Relaxed structures from a DFT study of an ordered monolayer of the carboxylic acid C13H10O2 (R-COOH → RCOO* + ½ H2, R = biphenyl-4-yl) on bare Mo(110)

They can include metastable forms, forms that only their symmetry keeps from distorting, and reference structures, such as a clean host or a free molecule. Many lattices were held, and may come from another functional. Learned potentials proposed many of the starting structures, and made any amorphous part.

A slab (26 C, 18 H, 24 Mo and 4 O atoms), relaxed in rev-vdW-DF2 with the first 12 atoms held:
72
Lattice="0 7.7012 0 -5.4456 0 0 0 0 36" pbc="T T F"
Mo -4.538 1.284 1
Mo -1.815 1.284 1
Mo -2.723 3.851 1
Mo 0 3.851 1
Mo -3.63 6.418 1
Mo -0.908 6.418 1
Mo -2.723 0 3.223
Mo 0 0 3.223
Mo -3.63 2.567 3.223
Mo -0.908 2.567 3.223
Mo -4.538 5.134 3.223
Mo -1.815 5.134 3.223
Mo -1.829 1.271 5.444
Mo -0.909 6.423 5.435
Mo -4.535 1.285 5.464
Mo -5.441 3.862 5.47
Mo -2.739 3.863 5.48
Mo -3.619 6.429 5.467
Mo -0.923 2.542 7.517
Mo -4.559 5.154 7.64
Mo -2.661 7.694 7.613
Mo -0.055 0.046 7.676
Mo -3.712 2.573 7.695
Mo -1.794 5.159 7.709
O -1.389 3.695 9.271
O -4.486 3.874 9.328
O -3.103 1.134 9.413
C -0.269 4.466 9.601
O -5.136 0.237 9.788
C -4.104 0.841 10.22
H -2.347 5.885 10.727
C -0.378 5.019 10.982
H -2.038 2.159 11.395
C -1.548 5.649 11.439
C -3.988 1.247 11.615
H -3.89 4.267 11.564
C -4.798 4.766 11.901
H -0.494 0.475 12.104
C -2.839 1.905 12.094
C -5.055 0.985 12.486
C -1.702 5.969 12.787
H -2.615 6.476 13.116
C -4.958 5.088 13.245
C -2.747 2.242 13.441
C -0.691 5.677 13.723
C -4.964 1.352 13.819
H -1.859 2.767 13.805
H -4.166 4.828 13.95
C -3.8 1.952 14.329
H -0.341 1.124 14.498
C -0.833 5.961 15.172
H -4.354 6.932 15.347
H -2.761 4.998 15.375
C -3.715 2.233 15.779
H -0.161 3.286 15.858
C -1.967 5.545 15.888
C -5.25 6.607 15.88
H -1.832 1.196 16.057
C -4.758 2.91 16.435
C -2.63 1.767 16.54
C -5.366 6.864 17.246
C -2.071 5.769 17.262
C -4.711 3.127 17.811
H -2.953 5.409 17.795
H -4.566 7.402 17.761
C -2.592 1.97 17.919
C -1.054 6.439 17.944
H -0.079 3.673 18.294
H -1.748 1.584 18.494
C -3.63 2.653 18.559
H -1.143 6.626 19.017
H -3.595 2.815 19.639

A slab (26 C, 18 H, 24 Mo and 4 O atoms), relaxed in rev-vdW-DF2 with the first 12 atoms held:
72
Lattice="0 7.7012 0 -5.4456 0 0 0 0 36" pbc="T T F"
Mo -4.538 1.284 1
Mo -1.815 1.284 1
Mo -2.723 3.851 1
Mo 0 3.851 1
Mo -3.63 6.418 1
Mo -0.908 6.418 1
Mo -2.723 0 3.223
Mo 0 0 3.223
Mo -3.63 2.567 3.223
Mo -0.908 2.567 3.223
Mo -4.538 5.134 3.223
Mo -1.815 5.134 3.223
Mo -2.752 3.863 5.444
Mo -4.529 1.283 5.451
Mo -1.803 1.277 5.453
Mo -0.011 3.857 5.482
Mo -3.625 6.414 5.464
Mo -0.908 6.404 5.463
Mo -0.908 2.586 7.526
Mo -5.441 0.043 7.63
Mo -2.668 0.037 7.62
Mo -3.633 2.56 7.595
Mo -4.502 5.074 7.719
Mo -1.878 5.186 7.699
O -3.087 1.103 9.453
O -1.605 5.075 9.748
O -5.177 0.303 9.764
O -4.8 5.079 9.81
C -4.115 0.835 10.23
C -0.496 5.104 10.397
H -2.048 2.102 11.465
C -3.984 1.15 11.655
H -2.544 6.061 11.841
C -0.572 5.18 11.865
H -0.448 0.278 12.153
C -2.832 1.787 12.159
H -4.068 4.316 12.19
C -5.005 0.775 12.543
C -1.718 5.724 12.472
C -4.946 4.761 12.663
C -2.702 2.018 13.526
C -4.867 1.011 13.903
H -1.814 2.535 13.903
C -1.771 5.875 13.855
C -5.012 4.902 14.045
H -2.642 6.352 14.311
C -3.714 1.624 14.422
H -0.21 0.687 14.587
H -4.181 4.555 14.663
C -0.693 5.472 14.664
C -3.599 1.85 15.882
H -0.06 2.862 16.033
H -1.689 0.849 16.093
C -0.72 5.677 16.131
H -4.265 6.712 16.17
H -2.617 4.675 16.447
C -2.485 1.393 16.606
C -4.631 2.5 16.579
C -5.102 6.339 16.766
C -1.793 5.221 16.915
C -2.408 1.581 17.987
C -4.541 2.715 17.954
C -5.113 6.554 18.144
C -1.795 5.419 18.296
H -1.542 1.197 18.529
H -5.342 3.253 18.466
H -4.285 7.094 18.609
C -3.43 2.251 18.663
H -2.631 5.042 18.888
C -0.736 6.089 18.915
H -3.362 2.411 19.743
H -0.745 6.249 19.996

A slab (26 C, 18 H, 24 Mo and 4 O atoms), relaxed in rev-vdW-DF2 with the first 12 atoms held:
72
Lattice="-4.538 5.1342 0 -3.6304 -5.1342 0 0 0 36" pbc="T T F"
Mo -2.723 -3.851 1
Mo -6.353 -1.284 1
Mo -3.63 -1.284 1
Mo -0.908 -1.284 1
Mo -4.538 1.284 1
Mo -1.815 1.284 1
Mo -4.538 -2.567 3.223
Mo -1.815 -2.567 3.223
Mo -5.446 0 3.223
Mo -2.723 0 3.223
Mo 0 0 3.223
Mo -3.63 2.567 3.223
Mo -6.358 -1.291 5.448
Mo -3.642 -1.288 5.441
Mo -0.922 -1.265 5.448
Mo -7.242 1.277 5.473
Mo -4.537 1.279 5.461
Mo -1.809 1.282 5.457
Mo -4.576 -2.557 7.608
Mo -1.772 -2.506 7.623
Mo -2.748 0.004 7.632
Mo -8.122 0.059 7.595
Mo -3.623 2.596 7.551
Mo -5.415 -0.046 7.701
O -4.078 -3.999 9.463
O -2.487 0.199 9.739
O -5.761 2.475 9.667
O -5.604 0.23 9.764
C -1.476 0.808 10.215
C -5.623 1.38 10.337
H -3.492 -2.518 11.445
C -1.432 1.144 11.641
C -5.471 1.461 11.796
H -4.924 3.55 11.769
C -4.142 -3.053 12.142
H -5.957 -0.619 12.134
H -3.014 -0.241 12.12
C -5.123 2.681 12.401
C -2.296 0.475 12.524
C -5.694 0.333 12.604
C -4.068 -2.821 13.513
C -5.026 2.776 13.784
H -3.337 -2.108 13.904
C -2.203 0.704 13.889
C -5.604 0.439 13.986
H -4.739 3.731 14.233
C -4.896 -3.521 14.405
H -5.8 -0.443 14.601
H -2.855 0.164 14.579
C -5.28 1.662 14.607
C -4.777 -3.358 15.88
H -7.694 0.361 16.046
H -6.401 -1.943 16.058
H -1.538 -1.375 16.146
C -5.206 1.776 16.078
H -4.328 -0.183 16.384
C -3.829 -4.106 16.591
C -5.634 -2.509 16.592
C -5.65 2.939 16.731
C -4.7 0.726 16.863
C -3.741 -4.009 17.979
C -5.538 -2.401 17.98
C -5.597 3.045 18.119
C -4.634 0.837 18.251
H -6.218 -1.736 18.515
H -7.529 0.537 18.512
H -1.433 -1.184 18.602
C -4.592 -3.153 18.677
H -4.213 0.015 18.835
C -5.086 1.995 18.886
H -4.519 -3.072 19.765
H -5.039 2.081 19.975

A slab (26 C, 18 H, 28 Mo and 4 O atoms), relaxed in rev-vdW-DF2 with the first 14 atoms held:
76
Lattice="4.538 10.2683 0 -3.6304 2.5671 0 0 0 36" pbc="T T F"
Mo -1.815 1.284 1
Mo -2.723 3.851 1
Mo 0 3.851 1
Mo -0.908 6.418 1
Mo 1.815 6.418 1
Mo 0.908 8.985 1
Mo 3.63 8.985 1
Mo 0 0 3.223
Mo -0.908 2.567 3.223
Mo -1.815 5.134 3.223
Mo 0.908 5.134 3.223
Mo 0 7.701 3.223
Mo 2.723 7.701 3.223
Mo 1.815 10.268 3.223
Mo -2.72 3.841 5.382
Mo -1.808 1.282 5.469
Mo 0.002 3.857 5.477
Mo -0.909 6.425 5.481
Mo 1.793 6.41 5.458
Mo 0.923 9.003 5.457
Mo 3.628 8.968 5.484
Mo -0.913 2.59 7.54
Mo -0.004 0.013 7.575
Mo -1.84 5.083 7.551
Mo -0.074 7.73 7.6
Mo 2.744 7.698 7.598
Mo 0.867 5.098 7.842
Mo 1.818 10.226 7.806
O 1.222 11.654 9.325
O 1.407 3.598 9.365
O 0.08 6.546 9.359
O 2.526 8.924 9.417
C -1.172 6.967 9.707
C 3.659 9.672 9.652
H -2.396 3.43 10.572
C 3.71 10.524 10.857
C -1.321 7.701 10.974
H 0.718 8.402 11
C 0.354 0.929 11.218
H 0.256 4.523 11.278
H 1.665 10.163 11.418
C -0.246 8.421 11.516
C 1.093 5.098 11.679
C 2.599 10.643 11.7
C 0.424 1.656 12.4
H -2.259 4.709 12.643
C -0.398 9.108 12.713
C 0.949 5.8 12.87
C 2.681 11.365 12.883
H 0.466 9.61 13.15
C -0.674 1.744 13.284
H -0.021 5.792 13.372
C 2.007 6.555 13.409
H 1.791 11.421 13.509
H 3.386 8.784 14.124
H -2.169 5.692 14.345
C -0.591 2.451 14.585
C 1.843 7.356 14.64
C 2.659 8.478 14.879
C 0.589 3.099 15
H -2.624 1.99 15.215
C -1.679 2.465 15.483
H 0.215 6.179 15.452
C 0.86 7.048 15.598
C 2.518 9.244 16.034
C 0.682 3.708 16.25
H 3.157 10.118 16.186
H 1.613 4.202 16.534
C -1.587 3.072 16.733
C 0.716 7.816 16.753
C 1.545 8.916 16.981
C -0.402 3.696 17.129
H -2.456 3.07 17.396
H -0.05 7.552 17.487
H 1.423 9.522 17.881
H -0.328 4.178 18.106

A slab (26 C, 18 H, 28 Mo and 4 O atoms), relaxed in rev-vdW-DF2 with the first 14 atoms held:
76
Lattice="0 7.7012 0 -6.3532 2.5671 0 0 0 36" pbc="T T F"
Mo -1.815 1.284 1
Mo -5.446 3.851 1
Mo -2.723 3.851 1
Mo 0 3.851 1
Mo -3.63 6.418 1
Mo -0.908 6.418 1
Mo -4.538 8.985 1
Mo 0 0 3.223
Mo -3.63 2.567 3.223
Mo -0.908 2.567 3.223
Mo -4.538 5.134 3.223
Mo -1.815 5.134 3.223
Mo -5.446 7.701 3.223
Mo -2.723 7.701 3.223
Mo -1.826 1.264 5.444
Mo -2.69 3.855 5.425
Mo -0.041 3.851 5.442
Mo -5.445 3.85 5.473
Mo -3.62 6.408 5.463
Mo -0.915 6.447 5.464
Mo -4.532 8.987 5.464
Mo -4.479 5.13 7.52
Mo -5.47 7.683 7.501
Mo -3.566 2.567 7.626
Mo -0.028 0.028 7.654
Mo -0.864 2.548 7.672
Mo -1.833 5.146 7.719
Mo -2.734 7.653 7.69
O -4.963 2.327 9.273
O -4.23 7.801 9.286
C -3.985 9.123 9.61
O -0.51 2.839 9.722
O -1.285 4.95 9.727
C -0.659 3.981 10.303
C -3.342 1.645 10.919
H -3.841 3.749 10.995
H -2.682 7.297 11.14
C -3.397 2.908 11.535
C -0.034 4.224 11.604
H -0.514 6.33 11.602
C -2.717 8.288 11.601
H -5.719 4.753 11.842
C -0.054 5.513 12.162
C -5.724 5.754 12.279
C -2.882 3.09 12.813
C -2.204 8.483 12.881
H -2.893 4.091 13.251
H -1.772 7.632 13.414
C -5.815 8.31 13.396
C -2.289 2.03 13.525
C -5.126 6 13.507
H -5.795 9.324 13.804
H -4.652 5.18 14.048
C -5.179 7.273 14.103
H -0.101 0.876 14.66
C -1.76 2.241 14.888
H -2.91 6.182 15.164
C -0.61 1.568 15.336
C -4.6 7.51 15.439
H -3.297 3.651 15.47
C -2.374 3.147 15.772
C -3.428 6.855 15.854
H -6.155 8.888 16.044
C -5.224 8.394 16.337
C -0.074 1.811 16.6
H -5.516 3.859 16.911
C -1.844 3.388 17.039
C -2.892 7.086 17.12
H -1.965 6.586 17.414
C -0.686 2.729 17.457
C -4.694 8.616 17.606
H -2.348 4.091 17.708
C -3.524 7.964 18.003
H -5.2 9.3 18.293
H -0.259 2.933 18.441
H -3.098 8.15 18.991

A slab (26 C, 18 H, 28 Mo and 4 O atoms), relaxed in rev-vdW-DF2 with the first 14 atoms held:
76
Lattice="4.538 10.2683 0 -3.6304 2.5671 0 0 0 36" pbc="T T F"
Mo -1.815 1.284 1
Mo -2.723 3.851 1
Mo 0 3.851 1
Mo -0.908 6.418 1
Mo 1.815 6.418 1
Mo 0.908 8.985 1
Mo 3.63 8.985 1
Mo 0 0 3.223
Mo -0.908 2.567 3.223
Mo -1.815 5.134 3.223
Mo 0.908 5.134 3.223
Mo 0 7.701 3.223
Mo 2.723 7.701 3.223
Mo 1.815 10.268 3.223
Mo -2.728 3.854 5.388
Mo 1.809 6.404 5.446
Mo -1.811 1.283 5.482
Mo -0.011 3.852 5.467
Mo -0.917 6.421 5.458
Mo 0.921 8.994 5.482
Mo 3.634 8.974 5.492
Mo -0.878 2.6 7.537
Mo 0.002 0.033 7.611
Mo -1.867 5.138 7.631
Mo 0.931 5.197 7.632
Mo -0.076 7.721 7.623
Mo 2.764 7.659 7.608
Mo 1.825 10.222 7.809
O 1.205 11.65 9.322
O 0.393 6.376 9.408
O 2.504 8.872 9.396
O -1.593 5.32 9.709
C 3.624 9.64 9.659
C -0.763 6.244 10.052
H -2.426 3.203 10.799
C 3.643 10.389 10.932
C -1.042 7.083 11.207
H 0.923 7.979 11.245
C 0.298 0.694 11.405
H 0.56 3.79 11.423
H 1.554 10.079 11.371
C -0.057 7.939 11.728
C 2.498 10.485 11.734
C 1.332 4.44 11.843
C 0.346 1.306 12.651
C -0.32 8.68 12.87
H -2.323 4.266 12.988
C 1.08 5.193 12.981
C 2.556 11.106 12.976
H 0.478 9.284 13.301
H 0.088 5.147 13.439
C -0.791 1.39 13.483
C 2.062 6.048 13.524
H 1.635 11.179 13.555
H 3.248 8.395 14.227
H -2.314 5.276 14.676
C 1.805 6.859 14.73
C -0.739 2.015 14.827
C 2.532 8.04 14.971
C 0.429 2.64 15.308
H 1.753 11.787 15.379
H 0.254 5.57 15.527
C -1.85 1.983 15.697
C 0.828 6.487 15.673
C 2.317 8.8 16.119
H 2.892 9.716 16.277
C 0.49 3.178 16.592
C 0.609 7.25 16.819
H 1.415 3.651 16.929
C -1.791 2.519 16.981
C 1.353 8.409 17.051
C -0.616 3.118 17.442
H -0.145 6.933 17.544
H -2.676 2.478 17.621
H 1.175 9.01 17.945
H -0.566 3.54 18.448

A slab (13 C, 9 H, 16 Mo and 2 O atoms), relaxed in rev-vdW-DF2 with the first 8 atoms held:
40
Lattice="5.4456 0 0 -1.8152 5.1342 0 0 0 36" pbc="T T F"
Mo 0.908 1.284 1
Mo 3.63 1.284 1
Mo 0 3.851 1
Mo 2.723 3.851 1
Mo 0 0 3.223
Mo 2.723 0 3.223
Mo -0.908 2.567 3.223
Mo 1.815 2.567 3.223
Mo 3.639 1.274 5.408
Mo 0.916 1.295 5.469
Mo -0.008 3.853 5.47
Mo 2.718 3.859 5.492
Mo 2.713 0.061 7.623
Mo 4.483 2.468 7.585
Mo 1.764 2.566 7.648
Mo -1.798 5.1 7.675
O -1.25 3.801 9.325
O 1.094 3.839 9.276
C -0.079 4.496 9.569
H -0.187 1.096 10.434
C 1.778 0.239 10.764
C 0.706 1.093 11.067
H 1.925 4.712 11.381
C 2.918 0.268 11.583
C 0.792 1.985 12.128
H -0.03 2.681 12.306
C 2.993 1.16 12.648
C 1.946 2.051 12.929
H 3.874 1.149 13.292
H 4.002 3.764 13.327
C 2.079 3.049 14.014
C 3.228 3.853 14.094
H 0.167 2.62 14.932
C 1.071 3.232 14.975
H 0.635 0.296 15.125
C 3.368 4.808 15.101
C 1.215 4.18 15.99
C 2.362 4.974 16.055
H 0.423 4.298 16.733
H 4.284 0.59 16.843

A slab (13 C, 9 H, 16 Mo and 2 O atoms), relaxed in rev-vdW-DF2 with the first 8 atoms held:
40
Lattice="5.4456 0 0 -1.8152 5.1342 0 0 0 36" pbc="T T F"
Mo 0.908 1.284 1
Mo 3.63 1.284 1
Mo 0 3.851 1
Mo 2.723 3.851 1
Mo 0 0 3.223
Mo 2.723 0 3.223
Mo -0.908 2.567 3.223
Mo 1.815 2.567 3.223
Mo 0.896 1.291 5.4
Mo 3.64 1.261 5.489
Mo 0 3.839 5.488
Mo 2.747 3.841 5.476
Mo 2.653 0.047 7.561
Mo 0.074 0.064 7.709
Mo -0.778 2.516 7.672
Mo 1.889 2.573 7.656
O 2.124 4.3 9.058
O -1.154 3.715 9.365
C 2.988 3.248 9.5
H 4.43 1.39 10.805
C 2.624 2.586 10.765
H 0.722 3.594 11.015
C 3.492 1.628 11.315
C 1.418 2.861 11.428
C 3.169 0.976 12.496
C 1.109 2.207 12.618
H 3.877 0.24 12.879
H 0.168 2.467 13.105
C 1.968 1.246 13.188
C 1.636 0.559 14.461
H 1.602 4.443 14.508
H -0.243 1.605 14.803
C 0.68 4.724 15.018
C 0.461 0.862 15.181
C 0.392 4.106 16.233
C 0.172 0.244 16.397
H 1.086 3.362 16.631
H 4.7 0.51 16.925
C -0.772 4.428 16.933
H -0.997 3.944 17.886

A slab (13 C, 9 H, 16 Mo and 2 O atoms), relaxed in rev-vdW-DF2 with the first 8 atoms held:
40
Lattice="-5.4456 0 0 -0.9076 -5.1342 0 0 0 36" pbc="T T F"
Mo -5.446 -3.851 1
Mo -2.723 -3.851 1
Mo -3.63 -1.284 1
Mo -0.908 -1.284 1
Mo -4.538 -2.567 3.223
Mo -1.815 -2.567 3.223
Mo -2.723 0 3.223
Mo 0 0 3.223
Mo -2.721 -3.865 5.439
Mo -5.422 -3.839 5.439
Mo -3.635 -1.274 5.478
Mo -0.917 -1.282 5.473
Mo -0.92 -5.107 7.622
Mo -4.548 -2.624 7.625
Mo -1.897 -2.596 7.607
Mo -2.731 -0.02 7.668
O -5.286 -1.388 9.262
O -2.178 -1.27 9.343
C -0.96 -0.649 9.572
H -3.711 -4.005 10.479
C -1.768 -4.923 10.771
C -2.822 -4.062 11.115
H -4.327 -0.468 11.308
C -6.059 -4.934 11.569
C -2.734 -3.256 12.242
H -3.551 -2.57 12.476
C -5.98 -4.122 12.699
C -1.597 -3.282 13.067
H -5.092 -4.176 13.333
H -5.093 -1.552 13.865
C -1.554 -2.465 14.299
C -0.472 -1.617 14.577
H -3.449 -3.201 15.036
C -2.614 -2.519 15.22
C -0.464 -0.817 15.719
H -5.077 -0.132 15.895
C -2.593 -1.744 16.379
C -1.524 -0.879 16.626
H -3.421 -1.813 17.088
H -1.518 -0.251 17.521
